Relaxed structures from a DFT study of these cases:
- (cyclopentadienyl)tris(dimethylamido)hafnium adsorbed on a full inhibitor layer of butylamine (bound by BuNH2 + OH* → C4H10N* + H2O; 4.2 per nm²) on amorphous HfO2 with 6.7 OH per nm²
- the reaction [C4H9N]H* + HfCp(NMe2)3 → [C4H9N]Hf(C5H5)(NMe2)2* + HNMe2 (HfCp(NMe2)3 = (cyclopentadienyl)tris(dimethylamido)hafnium) at a full inhibitor layer of butylamine (bound by BuNH2 + OH* → C4H10N* + H2O; 4.2 per nm²) on amorphous HfO2 with 6.7 OH per nm²
- the reaction O-H* + HfCp(NMe2)3 → O-Hf(C5H5)(NMe2)2* + HNMe2 (HfCp(NMe2)3 = (cyclopentadienyl)tris(dimethylamido)hafnium) at a full inhibitor layer of butylamine (bound by BuNH2 + OH* → C4H10N* + H2O; 4.2 per nm²) on amorphous HfO2 with 6.7 OH per nm²
- (cyclopentadienyl)tris(dimethylamido)hafnium adsorbed on a full inhibitor layer of butylamine (bound by BuNH2 + OH* → C4H10N* + H2O; 4.2 per nm²), less one molecule per cell, on amorphous HfO2 with 6.7 OH per nm²
- the reaction [C4H10N]* + HfCp(NMe2)3 → NMe2* + [C4H10N]Hf(C5H5)(NMe2)2 (HfCp(NMe2)3 = (cyclopentadienyl)tris(dimethylamido)hafnium) at a full inhibitor layer of butylamine (bound by BuNH2 + OH* → C4H10N* + H2O; 4.2 per nm²), less one molecule per cell, on amorphous HfO2 with 6.7 OH per nm²
- the reaction O-H* + HfCp(NMe2)3 → O-Hf(C5H5)(NMe2)2* + HNMe2 (HfCp(NMe2)3 = (cyclopentadienyl)tris(dimethylamido)hafnium) at a full inhibitor layer of butylamine (bound by BuNH2 + OH* → C4H10N* + H2O; 4.2 per nm²), less one molecule per cell, on amorphous HfO2 with 6.7 OH per nm²

They can include metastable forms and reference structures, such as a clean host or a free molecule. Learned potentials proposed many of the starting structures, and made any amorphous part.

A slab (C29H75Hf29N7O58), relaxed in r2SCAN+rVV10 with the first 49 atoms held:
198
Lattice="11.0452 0 0 -0.3012 10.8186 0 0 0 35" pbc="T T F"
H 3.936 6.808 6
O 4.147 7.473 6.655
H 0.503 1.544 7.021
H 2.618 3.776 7.005
O 1.034 0.885 7.479
O 1.971 3.436 7.627
H 6.892 8.544 7.691
O 1.544 9.102 7.869
O 9.528 8.735 8.066
Hf 3.057 7.979 8.209
H 4.377 10.627 8.22
O 2.018 6.307 8.3
O 4.565 9.685 8.311
O 6.901 8.257 8.61
Hf -0.088 9.996 8.559
O 10.165 4.413 8.75
Hf 2.333 1.742 8.914
O 4.261 1.958 8.916
Hf 1.026 4.792 8.981
H 6.879 6.044 8.958
O 9.872 0.572 9.287
O 6.962 5.309 9.578
O 7.571 2.533 9.751
Hf 8.725 8.243 9.782
O 1.72 0.124 9.932
Hf 5.617 9.168 10.042
O 1.548 3.061 10.13
Hf 8.717 4.309 10.109
O 3.958 7.954 10.117
Hf 5.618 2.347 10.356
O 9.403 6.454 10.389
O 10.53 9.066 10.431
O 5.564 0.263 10.567
Hf 8.797 1.012 10.78
O 7.66 9.826 10.836
O 0.983 5.385 10.872
O 5.046 4.194 10.951
O 6.887 7.56 10.973
O 9.74 2.813 11.216
Hf 6.206 5.764 11.69
O 1.466 8.172 11.661
Hf 0.733 10.249 11.7
Hf -0.152 6.857 11.828
Hf 0.517 3.438 11.92
O 7.726 4.499 11.956
O 4.279 2.079 12.061
O 6.846 1.814 12.203
Hf 3.387 7.977 12.179
O 5.192 9.052 12.168
O 9.998 0.186 12.239
O 1.02 1.509 12.368
O 4.169 6.119 12.356
O 2.795 10.194 12.541
Hf 5.146 0.288 12.63
O 10.272 5.034 12.581
Hf 4.043 3.948 12.816
O 9.396 8.105 12.784
Hf 7.365 8.676 12.753
O 2.075 4.06 13.186
O 6.725 6.881 13.466
O 6.702 10.46 13.472
Hf 7.452 3.16 13.587
O 5.78 4.314 13.651
O 0.444 9.923 13.724
O 0.39 6.876 13.887
Hf 10.79 1.08 13.991
O 8.852 1.744 14.224
O -0.049 3.16 14.226
O 3.019 8.118 14.244
O 4.47 0.051 14.546
Hf 10.23 5.143 14.557
Hf 10.147 8.605 14.722
O 3.837 2.759 14.842
Hf 2.237 10.098 14.757
O 8.277 4.695 14.863
O 7.918 8.738 14.864
Hf 7.898 0.144 15.123
O 1.546 1.235 15.131
O 6.551 1.896 15.069
Hf 1.893 3.367 15.153
H 5.543 5.092 15.169
O 3.235 5.223 15.336
Hf 1.916 6.807 15.339
Hf 7.473 6.65 15.395
O 9.608 10.521 15.361
O 9.502 6.831 15.581
O 0.759 5.064 15.764
O 0.965 8.622 15.833
Hf 4.843 1.467 15.938
O 5.75 5.533 16.039
H 8.651 1.877 16.622
O 6.181 10.71 16.636
H 7.1 3.625 16.846
N 3.039 10.73 16.825
H 6.075 9.79 16.925
H 3.656 9.955 17.086
Hf 4.095 5.011 17.242
O 2.745 6.704 17.273
N 7.196 7.381 17.328
N 2.412 3.538 17.426
H 8.974 8.461 17.482
N 5.237 3.045 17.594
H 0.316 3.223 17.614
H 10.634 0.798 17.703
C 8.852 2.045 17.688
H 9.389 3 17.668
H 1.185 10.138 17.675
H 2.734 2.632 17.76
C 6.685 3.36 17.817
C 2.317 0.003 17.886
H 1.874 1.003 17.87
H 6.569 6.86 17.933
H 0.858 4.842 17.954
H 2.548 7.273 18.021
C 1.114 3.797 18.108
C 8.235 7.985 18.139
H 0.128 8.293 18.099
C 9.718 0.945 18.277
H 8.881 10.811 18.283
H 6.992 1.289 18.423
C 7.54 2.236 18.427
H 6.772 4.262 18.439
H 9.312 6.153 18.409
H 4.718 7.695 18.352
H 4.871 2.718 18.486
H 0.563 6.679 18.623
H 7.849 8.795 18.776
C 8.937 6.97 19.04
C 0.289 7.674 18.981
H 5.93 9.661 19.129
N 4.583 5.735 19.222
H 2.998 9.479 19.201
C 2.602 10.501 19.247
H 9.985 1.171 19.314
C 4.556 7.231 19.337
H 3.779 0.318 19.415
H 7.786 2.457 19.473
H 1.14 8.085 19.53
H 9.97 3.382 19.597
C 1.076 3.468 19.583
H 1.304 2.408 19.718
H 8.188 6.526 19.703
H 3.554 7.561 19.665
H 3.383 2.452 19.798
C 10.088 7.569 19.843
H 1.859 4.031 20.095
H 6.02 2.059 20.17
C 10.773 3.753 20.237
H 6.535 7.401 20.158
H 9.801 8.558 20.221
C 5.718 9.387 20.17
H 10.617 4.834 20.311
C 5.562 7.875 20.294
H 0.769 9.998 20.265
H 4.785 9.883 20.433
C 1.664 10.603 20.442
H 2.09 6.249 20.479
H 1.611 0.811 20.551
C 3.926 2.591 20.715
H 10.299 6.959 20.728
H 7.296 0.161 20.935
C 5.316 2.387 20.913
H 7.762 9.39 20.914
H 7.717 4.103 21.106
Hf 4.769 4.882 21.149
C 6.818 9.913 21.086
H 5.26 7.66 21.319
H 10.943 2.05 21.571
C 10.654 3.104 21.613
C 2.056 6.293 21.568
H 8.568 5.54 21.67
H 2.767 9.176 21.655
C 2.347 10.182 21.739
C 7.753 4.84 21.913
H 1.268 5.6 21.905
H 1.735 7.302 21.863
H 3.468 0.044 21.981
C 3.353 2.918 21.966
H 9.637 3.15 21.997
N 6.495 5.531 22.063
N 3.341 5.951 22.138
H 6.548 9.768 22.136
H 2.313 3.13 22.154
C 5.591 2.593 22.278
H 0.253 3.593 22.348
H 1.649 10.187 22.579
H 6.562 2.53 22.744
H 7.384 7.33 22.723
H 8.049 4.318 22.839
C 4.385 2.922 22.924
C 6.645 6.58 23.047
H 5.706 7.103 23.227
C 3.253 5.935 23.584
H 2.478 5.235 23.938
H 4.275 3.166 23.97
H 4.201 5.643 24.039
H 6.995 6.177 24.011
H 2.994 6.931 23.97

A slab (C27H73Hf29N7O59), relaxed in r2SCAN+rVV10 with the first 49 atoms held:
195
Lattice="11.0452 0 0 -0.3012 10.8186 0 0 0 35" pbc="T T F"
H 3.936 6.808 6
O 4.147 7.473 6.655
H 0.503 1.544 7.021
H 2.618 3.776 7.005
O 1.034 0.885 7.479
O 1.971 3.436 7.627
H 6.892 8.544 7.691
O 1.544 9.102 7.869
O 9.528 8.735 8.066
Hf 3.057 7.979 8.209
H 4.377 10.627 8.22
O 2.018 6.307 8.3
O 4.565 9.685 8.311
O 6.901 8.257 8.61
Hf -0.088 9.996 8.559
O 10.165 4.413 8.75
Hf 2.333 1.742 8.914
O 4.261 1.958 8.916
Hf 1.026 4.792 8.981
H 6.879 6.044 8.958
O 9.872 0.572 9.287
O 6.962 5.309 9.578
O 7.571 2.533 9.751
Hf 8.725 8.243 9.782
O 1.72 0.124 9.932
Hf 5.617 9.168 10.042
O 1.548 3.061 10.13
Hf 8.717 4.309 10.109
O 3.958 7.954 10.117
Hf 5.618 2.347 10.356
O 9.403 6.454 10.389
O 10.53 9.066 10.431
O 5.564 0.263 10.567
Hf 8.797 1.012 10.78
O 7.66 9.826 10.836
O 0.983 5.385 10.872
O 5.046 4.194 10.951
O 6.887 7.56 10.973
O 9.74 2.813 11.216
Hf 6.206 5.764 11.69
O 1.466 8.172 11.661
Hf 0.733 10.249 11.7
Hf -0.152 6.857 11.828
Hf 0.517 3.438 11.92
O 7.726 4.499 11.956
O 4.279 2.079 12.061
O 6.846 1.814 12.203
Hf 3.387 7.977 12.179
O 5.192 9.052 12.168
O 9.973 0.18 12.259
O 4.172 6.12 12.347
O 1.002 1.493 12.353
O 2.797 10.193 12.544
Hf 5.147 0.292 12.636
O 10.286 5.037 12.598
Hf 7.378 8.686 12.746
Hf 4.044 3.959 12.814
O 9.409 8.103 12.794
O 2.076 3.999 13.155
O 6.74 6.892 13.458
O 6.702 10.462 13.478
Hf 7.477 3.151 13.584
O 5.804 4.322 13.619
O 0.448 9.919 13.729
O 0.401 6.858 13.906
Hf 10.789 1.072 13.992
O -0.046 3.156 14.212
O 3.004 8.124 14.248
O 8.861 1.755 14.26
O 4.47 0.077 14.55
Hf 10.248 5.142 14.584
Hf 10.157 8.621 14.741
O 8.3 4.703 14.839
Hf 2.253 10.101 14.762
O 3.88 2.817 14.869
H 5.718 5.023 14.936
O 7.933 8.756 14.861
O 6.543 1.89 15.049
Hf 7.89 0.16 15.129
O 1.576 1.235 15.088
Hf 1.882 3.353 15.114
O 3.205 5.247 15.134
Hf 7.492 6.691 15.38
Hf 1.9 6.823 15.357
O 9.611 10.533 15.383
O 9.518 6.844 15.598
O 0.762 5.016 15.846
O 5.826 5.479 15.849
O 0.96 8.628 15.86
Hf 4.837 1.482 15.977
O 6.205 10.755 16.673
H 9.463 2.836 16.775
H 7.319 3.357 16.799
N 3.075 10.722 16.84
Hf 4.196 4.916 16.926
H 6.098 9.839 16.978
H 3.676 9.941 17.118
O 2.651 3.403 17.165
O 2.897 6.656 17.199
N 7.049 7.444 17.281
H 1.655 0.835 17.538
H 9.84 1.279 17.53
N 5.388 3.057 17.531
H 8.584 8.849 17.467
C 9.835 2.363 17.689
H 10.879 2.669 17.813
C 6.822 3.365 17.768
C 2.346 0.059 17.879
H 2.014 3.58 17.866
H 6.405 6.914 17.864
H 9.387 6.485 17.998
H 2.753 7.103 18.035
H 1.449 9.958 17.956
C 8.036 8.136 18.1
H 6.945 4.389 18.154
H 7.391 1.383 18.388
H 4.964 2.821 18.431
H 10.687 8.582 18.518
C 7.514 2.415 18.733
N 4.696 5.601 18.825
C 9.063 7.207 18.756
C 8.997 2.74 18.905
H 0.647 6.32 18.899
H 7.553 8.751 18.877
H 9.107 3.812 19.114
H 4.635 7.695 19.053
H 3.439 1.362 19.206
C 2.869 0.424 19.261
H 5.314 4.968 19.322
C 10.293 7.922 19.302
H 8.576 6.627 19.551
H 3.272 10.472 19.607
H 7.021 2.484 19.709
C 4.485 6.781 19.65
C 0.338 6.953 19.738
H 9.38 2.217 19.787
H 1.045 1.351 19.927
H 3.453 6.825 20.038
H 1.219 7.483 20.112
H 10.017 8.567 20.143
C 1.737 0.572 20.274
H 0.853 10.461 20.288
H 9.026 10.643 20.297
H 7.615 0.208 20.475
H -0.011 6.292 20.537
H 6.462 6.706 20.461
C 5.437 6.821 20.837
H 5.634 1.023 20.903
H 7.933 9.453 21.007
C 8.154 10.531 20.961
H 5.604 8.953 21.066
H 8.682 5.174 21.21
H 10.583 3.624 21.279
H 5.887 3.676 21.263
H 5.237 5.947 21.471
C 2.229 0.899 21.676
H 2.793 1.835 21.692
C 5.361 8.082 21.687
C 5.624 1.543 21.85
H 2.895 0.116 22.045
C 5.734 2.939 22.037
H 4.333 8.232 22.041
N 8.716 0.254 22.278
C 10.288 3.338 22.3
C 8.493 4.895 22.259
H 10.401 10.346 22.268
H 1.405 0.993 22.384
H 10.575 2.294 22.446
N 8.861 3.522 22.517
H 7.44 5.073 22.468
H 7.33 7.77 22.529
H 9.078 5.591 22.881
C 6.318 8.006 22.87
C 9.496 10.325 22.894
H 10.882 3.952 22.995
H 9.228 9.264 23.022
C 5.459 0.945 23.122
Hf 7.806 1.887 23.134
H 5.036 10.707 23.308
C 5.638 3.204 23.424
H 6.377 8.946 23.421
H 6.017 7.219 23.567
H 5.705 4.175 23.894
H 9.75 10.735 23.872
C 5.462 1.971 24.093
N 8.513 1.707 25.03
H 5.372 1.837 25.16
H 9.645 3.458 25.177
H 7.175 10.704 25.233
C 8.086 0.576 25.826
C 9.329 2.62 25.799
H 8.947 0.002 26.202
H 10.228 2.12 26.189
H 7.492 0.885 26.7
H 8.785 3.023 26.667

A slab (C27H73Hf29N7O59), relaxed in r2SCAN+rVV10 with the first 49 atoms held:
195
Lattice="11.0452 0 0 -0.3012 10.8186 0 0 0 35" pbc="T T F"
H 3.936 6.808 6
O 4.147 7.473 6.655
H 0.503 1.544 7.021
H 2.618 3.776 7.005
O 1.034 0.885 7.479
O 1.971 3.436 7.627
H 6.892 8.544 7.691
O 1.544 9.102 7.869
O 9.528 8.735 8.066
Hf 3.057 7.979 8.209
H 4.377 10.627 8.22
O 2.018 6.307 8.3
O 4.565 9.685 8.311
O 6.901 8.257 8.61
Hf -0.088 9.996 8.559
O 10.165 4.413 8.75
Hf 2.333 1.742 8.914
O 4.261 1.958 8.916
Hf 1.026 4.792 8.981
H 6.879 6.044 8.958
O 9.872 0.572 9.287
O 6.962 5.309 9.578
O 7.571 2.533 9.751
Hf 8.725 8.243 9.782
O 1.72 0.124 9.932
Hf 5.617 9.168 10.042
O 1.548 3.061 10.13
Hf 8.717 4.309 10.109
O 3.958 7.954 10.117
Hf 5.618 2.347 10.356
O 9.403 6.454 10.389
O 10.53 9.066 10.431
O 5.564 0.263 10.567
Hf 8.797 1.012 10.78
O 7.66 9.826 10.836
O 0.983 5.385 10.872
O 5.046 4.194 10.951
O 6.887 7.56 10.973
O 9.74 2.813 11.216
Hf 6.206 5.764 11.69
O 1.466 8.172 11.661
Hf 0.733 10.249 11.7
Hf -0.152 6.857 11.828
Hf 0.517 3.438 11.92
O 7.726 4.499 11.956
O 4.279 2.079 12.061
O 6.846 1.814 12.203
Hf 3.387 7.977 12.179
O 5.192 9.052 12.168
O 9.982 0.182 12.254
O 1.009 1.497 12.358
O 4.175 6.124 12.351
O 2.796 10.192 12.545
Hf 5.151 0.294 12.635
O 10.286 5.038 12.603
Hf 7.377 8.683 12.748
Hf 4.044 3.953 12.817
O 9.409 8.104 12.796
O 2.073 4.018 13.152
O 6.748 6.891 13.465
O 6.706 10.461 13.476
Hf 7.475 3.16 13.582
O 5.803 4.334 13.624
O 0.447 9.918 13.729
O 0.395 6.862 13.911
Hf 10.792 1.072 13.991
O 8.862 1.757 14.248
O -0.044 3.157 14.214
O 2.999 8.117 14.248
O 4.476 0.072 14.544
Hf 10.245 5.144 14.591
Hf 10.155 8.62 14.742
O 3.874 2.807 14.811
O 8.298 4.705 14.847
Hf 2.253 10.104 14.759
O 7.931 8.757 14.866
O 6.543 1.898 15.038
H 5.713 5.036 14.957
Hf 7.891 0.168 15.126
O 1.575 1.23 15.101
Hf 1.882 3.355 15.108
O 3.192 5.232 15.164
Hf 7.489 6.704 15.397
Hf 1.896 6.827 15.36
O 9.61 10.534 15.375
O 9.515 6.848 15.611
O 0.758 5.015 15.851
O 5.818 5.496 15.869
O 0.96 8.631 15.865
Hf 4.832 1.5 15.955
H 9.341 2.621 16.685
O 6.21 10.789 16.674
H 7.337 3.38 16.806
N 3.116 10.7 16.817
Hf 4.189 4.935 16.948
H 3.736 9.917 17.043
H 6.094 9.882 16.998
O 2.698 3.359 17.133
O 2.926 6.695 17.19
N 7.039 7.47 17.294
H 8.489 8.966 17.401
N 5.397 3.068 17.498
H 9.729 1.128 17.56
C 9.757 2.221 17.614
H 10.813 2.508 17.634
H 1.872 0.927 17.715
C 6.818 3.392 17.764
C 2.496 0.059 17.944
H 2.13 3.386 17.91
H 6.364 7.007 17.898
H 2.825 7.197 18.001
H 1.507 10.024 18.023
H 6.928 4.424 18.138
H 9.402 6.676 18.133
C 7.974 8.267 18.077
H 10.622 8.838 18.334
H 7.326 1.422 18.448
H 4.96 2.836 18.392
C 7.5 2.459 18.752
C 9.003 2.732 18.836
C 9.053 7.463 18.81
H 7.448 8.905 18.805
N 4.557 5.459 18.931
H 9.17 3.811 18.951
H 0.676 6.739 19.131
H 4 1.005 19.162
C 10.245 8.318 19.224
C 3.21 0.25 19.278
H 5.274 4.844 19.31
H 1.005 2.153 19.45
H 3.426 10.135 19.543
H 9.405 2.259 19.738
H 7.044 2.574 19.744
H 3.272 6.933 19.701
H 8.617 6.963 19.686
C 0.328 7.5 19.838
H 9.926 9.096 19.927
H 8.567 0.144 20.019
C 4.056 6.244 20.039
H 2.544 2.792 20.067
H 5.472 7.877 20.149
H 1.181 8.129 20.11
C 1.732 2.082 20.263
C 2.278 0.664 20.413
H 1.147 10.769 20.471
H -0.001 6.98 20.742
H 4.748 2.793 20.782
H 3.549 5.597 20.776
C 5.117 7.055 20.783
H 7.017 0.227 20.87
H 7.821 4.718 20.911
C 8.078 0 20.994
H 5.992 6.416 20.963
H 10.616 0.675 21.206
H 1.229 2.413 21.173
H 7.878 9.751 21.242
H 2.808 0.589 21.365
H 10.217 3.633 21.386
H 5.588 4.176 21.503
C 5.069 3.246 21.735
H 4.882 0.578 21.942
C 8.261 4.566 21.887
H 3.724 8.223 21.937
N 8.672 0.833 22.016
C 9.531 3.996 22.135
C 4.601 7.587 22.115
C 10.079 0.525 22.154
H 4.147 3.5 22.284
H 5.967 9.249 22.362
N 5.907 2.351 22.49
H 9.934 10.296 22.453
H 4.238 6.74 22.71
C 5.167 1.148 22.839
H 10.556 1.154 22.914
C 5.647 8.36 22.904
Hf 7.853 2.345 23.104
C 7.682 4.906 23.135
H 6.536 7.751 23.084
H 6.707 5.346 23.286
H 4.24 1.392 23.383
H 5.766 0.492 23.473
C 9.728 3.967 23.534
H 5.26 8.684 23.873
H 10.598 3.584 24.049
C 8.588 4.538 24.152
H 8.471 10.501 24.52
N 7.738 1.456 24.944
H 8.437 4.652 25.215
C 8.278 0.18 25.356
H 6.572 3.034 25.708
H 7.183 10.327 25.722
C 7.047 2.105 26.037
H 9.008 0.286 26.174
H 6.251 1.461 26.443
H 7.721 2.35 26.873

A slab (C27H73Hf29N7O59), relaxed in r2SCAN+rVV10 with the first 49 atoms held:
195
Lattice="11.0452 0 0 -0.3012 10.8186 0 0 0 35" pbc="T T F"
H 3.936 6.808 6
O 4.147 7.473 6.655
H 0.503 1.544 7.021
H 2.618 3.776 7.005
O 1.034 0.885 7.479
O 1.971 3.436 7.627
H 6.892 8.544 7.691
O 1.544 9.102 7.869
O 9.528 8.735 8.066
Hf 3.057 7.979 8.209
H 4.377 10.627 8.22
O 2.018 6.307 8.3
O 4.565 9.685 8.311
O 6.901 8.257 8.61
Hf -0.088 9.996 8.559
O 10.165 4.413 8.75
Hf 2.333 1.742 8.914
O 4.261 1.958 8.916
Hf 1.026 4.792 8.981
H 6.879 6.044 8.958
O 9.872 0.572 9.287
O 6.962 5.309 9.578
O 7.571 2.533 9.751
Hf 8.725 8.243 9.782
O 1.72 0.124 9.932
Hf 5.617 9.168 10.042
O 1.548 3.061 10.13
Hf 8.717 4.309 10.109
O 3.958 7.954 10.117
Hf 5.618 2.347 10.356
O 9.403 6.454 10.389
O 10.53 9.066 10.431
O 5.564 0.263 10.567
Hf 8.797 1.012 10.78
O 7.66 9.826 10.836
O 0.983 5.385 10.872
O 5.046 4.194 10.951
O 6.887 7.56 10.973
O 9.74 2.813 11.216
Hf 6.206 5.764 11.69
O 1.466 8.172 11.661
Hf 0.733 10.249 11.7
Hf -0.152 6.857 11.828
Hf 0.517 3.438 11.92
O 7.726 4.499 11.956
O 4.279 2.079 12.061
O 6.846 1.814 12.203
Hf 3.387 7.977 12.179
O 5.192 9.052 12.168
O 9.984 0.178 12.25
O 4.174 6.12 12.348
O 1.01 1.495 12.357
O 2.799 10.191 12.541
Hf 5.148 0.292 12.632
O 10.285 5.036 12.598
Hf 7.375 8.683 12.75
Hf 4.044 3.96 12.816
O 9.407 8.104 12.793
O 2.076 4 13.156
O 6.742 6.888 13.462
O 6.702 10.461 13.481
Hf 7.481 3.153 13.583
O 5.803 4.317 13.626
O 0.451 9.918 13.728
O 0.395 6.86 13.904
Hf 10.793 1.07 13.987
O 8.863 1.746 14.236
O -0.047 3.154 14.216
O 3.003 8.126 14.247
O 4.47 0.087 14.542
Hf 10.245 5.14 14.585
Hf 10.158 8.616 14.74
O 8.3 4.695 14.845
Hf 2.252 10.106 14.762
O 3.878 2.818 14.887
O 7.93 8.753 14.865
H 5.724 5.006 14.951
Hf 7.899 0.158 15.129
O 1.576 1.233 15.101
O 6.561 1.899 15.065
Hf 1.882 3.353 15.118
O 3.205 5.253 15.132
Hf 1.898 6.825 15.35
Hf 7.488 6.688 15.391
O 9.615 10.527 15.368
O 9.514 6.841 15.602
O 0.757 5.017 15.843
O 5.831 5.463 15.866
O 0.958 8.63 15.86
Hf 4.855 1.478 15.975
H 9.246 2.409 16.712
O 6.209 10.763 16.67
N 3.114 10.693 16.82
H 7.273 3.343 16.889
Hf 4.183 4.927 16.935
H 6.093 9.855 16.992
H 3.711 9.894 17.055
O 2.604 3.449 17.178
O 2.87 6.658 17.196
N 7.043 7.446 17.286
H 8.482 8.949 17.451
H 9.52 0.904 17.618
C 9.635 1.992 17.647
N 5.321 3.055 17.567
H 10.713 2.183 17.652
H 1.957 1.014 17.751
C 6.752 3.343 17.846
H 1.931 3.705 17.818
C 2.493 0.082 17.944
H 6.403 6.915 17.873
H 2.739 7.137 18.016
H 1.433 10.106 17.978
H 9.448 6.677 18.082
C 7.969 8.222 18.098
H 6.878 4.361 18.244
H 7.195 1.345 18.504
H 4.865 2.83 18.454
H 10.599 8.844 18.54
C 7.415 2.372 18.81
N 4.677 5.65 18.828
C 9.045 7.393 18.807
H 7.436 8.829 18.849
C 8.93 2.579 18.861
H 9.15 3.652 18.936
H 4.622 7.75 18.995
H 4.05 0.857 19.209
H 0.654 6.694 19.21
C 3.211 0.151 19.287
H 5.277 5.039 19.372
C 10.189 8.236 19.357
H 3.362 9.991 19.498
H 1.018 2.071 19.551
H 8.587 6.806 19.614
C 4.402 6.854 19.598
H 9.325 2.119 19.771
H 6.988 2.496 19.813
H 3.334 6.919 19.875
C 0.255 7.385 19.959
H 8.346 0.014 20.135
H 2.588 2.685 20.084
H 9.812 8.939 20.107
C 1.781 1.987 20.329
H 1.081 8 20.33
C 2.312 0.56 20.448
H 1.174 10.675 20.521
H 6.271 6.858 20.657
H 7.893 4.641 20.798
H -0.115 6.784 20.794
H 4.783 2.549 20.868
C 5.201 6.945 20.89
H 6.889 0.217 21.126
H 10.514 0.603 21.062
H 5.274 9.085 21.053
C 7.647 10.776 21.16
H 1.331 2.322 21.265
H 10.282 3.546 21.301
H 5.731 3.977 21.31
H 2.871 0.463 21.383
H 4.944 6.087 21.523
H 7.737 9.725 21.476
C 5.147 3.152 21.716
C 4.953 8.234 21.663
C 8.347 4.541 21.774
H 3.876 8.361 21.823
C 9.612 3.965 22.037
C 10.073 0.511 22.065
N 8.664 0.838 22.057
H 4.254 3.575 22.204
H 4.81 0.572 22.404
H 9.942 10.294 22.397
N 5.932 2.357 22.628
H 10.634 1.165 22.74
H 6.748 8.086 22.873
C 7.794 4.966 23.006
C 5.676 8.255 23.003
Hf 7.917 2.405 23.119
H 6.831 5.435 23.141
C 5.115 1.289 23.182
C 9.836 4.025 23.431
H 5.551 9.21 23.515
H 4.194 1.685 23.636
H 5.296 7.47 23.662
H 5.664 0.74 23.948
H 10.708 3.658 23.954
C 8.713 4.648 24.03
H 8.531 10.575 24.534
N 7.905 1.581 24.988
H 8.585 4.838 25.085
C 8.425 0.292 25.392
H 6.869 3.224 25.803
H 7.336 10.484 25.837
H 9.219 0.389 26.149
C 7.326 2.281 26.115
H 6.536 1.681 26.59
H 8.071 2.508 26.894

A slab (C16H50Hf28N4O59), relaxed in r2SCAN+rVV10 with the first 49 atoms held:
157
Lattice="11.0452 0 0 -0.3012 10.8186 0 0 0 30" pbc="T T F"
H 3.936 6.808 6
O 4.147 7.473 6.655
H 0.503 1.544 7.021
H 2.618 3.776 7.005
O 1.034 0.885 7.479
O 1.971 3.436 7.627
H 6.892 8.544 7.691
O 1.544 9.102 7.87
O 9.528 8.735 8.066
Hf 3.057 7.979 8.209
H 4.377 10.627 8.22
O 2.018 6.307 8.3
O 4.565 9.685 8.312
O 6.901 8.257 8.61
Hf -0.088 9.996 8.559
O 10.165 4.413 8.75
Hf 2.333 1.742 8.914
O 4.261 1.958 8.916
Hf 1.026 4.792 8.981
H 6.879 6.044 8.958
O 9.872 0.572 9.287
O 6.962 5.309 9.578
O 7.571 2.533 9.751
Hf 8.725 8.243 9.782
O 1.72 0.124 9.932
Hf 5.617 9.168 10.042
O 1.548 3.061 10.13
Hf 8.717 4.309 10.109
O 3.958 7.954 10.117
Hf 5.618 2.347 10.356
O 9.403 6.454 10.389
O 10.53 9.066 10.431
O 5.564 0.263 10.567
Hf 8.797 1.012 10.78
O 7.66 9.826 10.836
O 0.983 5.385 10.872
O 5.046 4.194 10.951
O 6.887 7.56 10.973
O 9.74 2.813 11.216
Hf 6.206 5.764 11.69
O 1.466 8.172 11.661
Hf 0.733 10.249 11.7
Hf -0.152 6.857 11.828
Hf 0.517 3.438 11.92
O 7.726 4.499 11.956
O 4.279 2.079 12.061
O 6.846 1.814 12.203
Hf 3.387 7.977 12.179
O 5.192 9.052 12.168
O 9.976 0.183 12.257
O 1.007 1.496 12.359
O 4.172 6.123 12.352
O 2.794 10.192 12.543
Hf 5.148 0.294 12.636
O 10.286 5.037 12.601
Hf 7.376 8.686 12.746
Hf 4.044 3.953 12.819
O 9.41 8.104 12.793
O 2.071 4.02 13.155
O 6.744 6.892 13.461
O 6.704 10.464 13.475
Hf 7.473 3.158 13.584
O 5.802 4.335 13.625
O 0.445 9.919 13.729
O 0.4 6.86 13.909
Hf 10.788 1.073 13.994
O -0.045 3.157 14.215
O 2.999 8.116 14.248
O 8.859 1.757 14.257
O 4.472 0.068 14.544
Hf 10.248 5.144 14.588
Hf 10.154 8.621 14.739
O 3.872 2.805 14.804
O 8.298 4.704 14.844
Hf 2.249 10.101 14.759
O 7.933 8.758 14.856
O 6.535 1.894 15.035
H 5.714 5.029 14.97
Hf 7.885 0.166 15.127
O 1.572 1.232 15.099
Hf 1.881 3.354 15.11
O 3.197 5.229 15.177
Hf 7.49 6.697 15.387
Hf 1.901 6.825 15.365
O 9.609 10.533 15.378
O 9.514 6.846 15.603
O 0.761 5.016 15.85
O 5.825 5.487 15.882
O 0.959 8.628 15.865
Hf 4.822 1.499 15.955
H 9.359 2.745 16.747
O 6.193 10.784 16.668
H 7.342 3.316 16.813
N 3.089 10.706 16.811
Hf 4.192 4.925 16.962
H 6.078 9.875 16.986
O 2.708 3.344 17.135
H 3.708 9.926 17.052
O 2.936 6.696 17.198
N 7.048 7.49 17.271
H 8.478 9.006 17.371
H 9.782 1.212 17.527
N 5.399 3.053 17.507
H 1.815 0.919 17.682
C 9.774 2.3 17.656
H 10.818 2.623 17.714
C 6.825 3.349 17.771
C 2.455 0.068 17.929
H 2.164 3.315 17.929
H 6.392 7.008 17.878
H 2.855 7.214 18.001
C 7.973 8.302 18.049
H 1.486 10.019 18.018
H 6.958 4.381 18.135
H 9.472 6.778 18.079
H 4.959 2.83 18.401
H 10.563 8.999 18.433
H 7.335 1.375 18.468
C 7.491 2.416 18.774
C 9.063 7.514 18.779
H 7.441 8.935 18.78
C 8.988 2.708 18.9
N 4.577 5.467 18.937
H 3.918 1.086 19.136
H 9.131 3.778 19.092
H 0.696 6.902 19.114
H 5.036 8.21 19.173
C 3.174 0.285 19.255
H 5.337 4.912 19.321
C 10.196 8.403 19.278
H 0.985 2.101 19.467
H 3.446 10.197 19.481
H 8.62 6.95 19.611
H 9.392 2.18 19.77
H 7.006 2.535 19.752
H 3.129 6.741 19.769
C 0.308 7.603 19.86
C 4.157 6.406 19.963
H 9.819 9.117 20.021
C 5.063 7.63 20.106
H 2.436 2.779 20.234
H 6.1 7.286 20.213
H 1.131 8.249 20.181
C 1.652 2.02 20.328
C 2.26 0.624 20.428
H 5.589 10.337 20.482
H 1.157 10.697 20.493
H -0.006 7.015 20.727
H 4.099 5.904 20.94
H 1.06 2.267 21.212
H 3.66 8.851 21.194
C 4.703 8.523 21.285
H 2.83 0.545 21.36
C 5.62 9.736 21.395
H 6.657 9.423 21.543
H 4.753 7.938 22.21
H 5.342 10.381 22.231
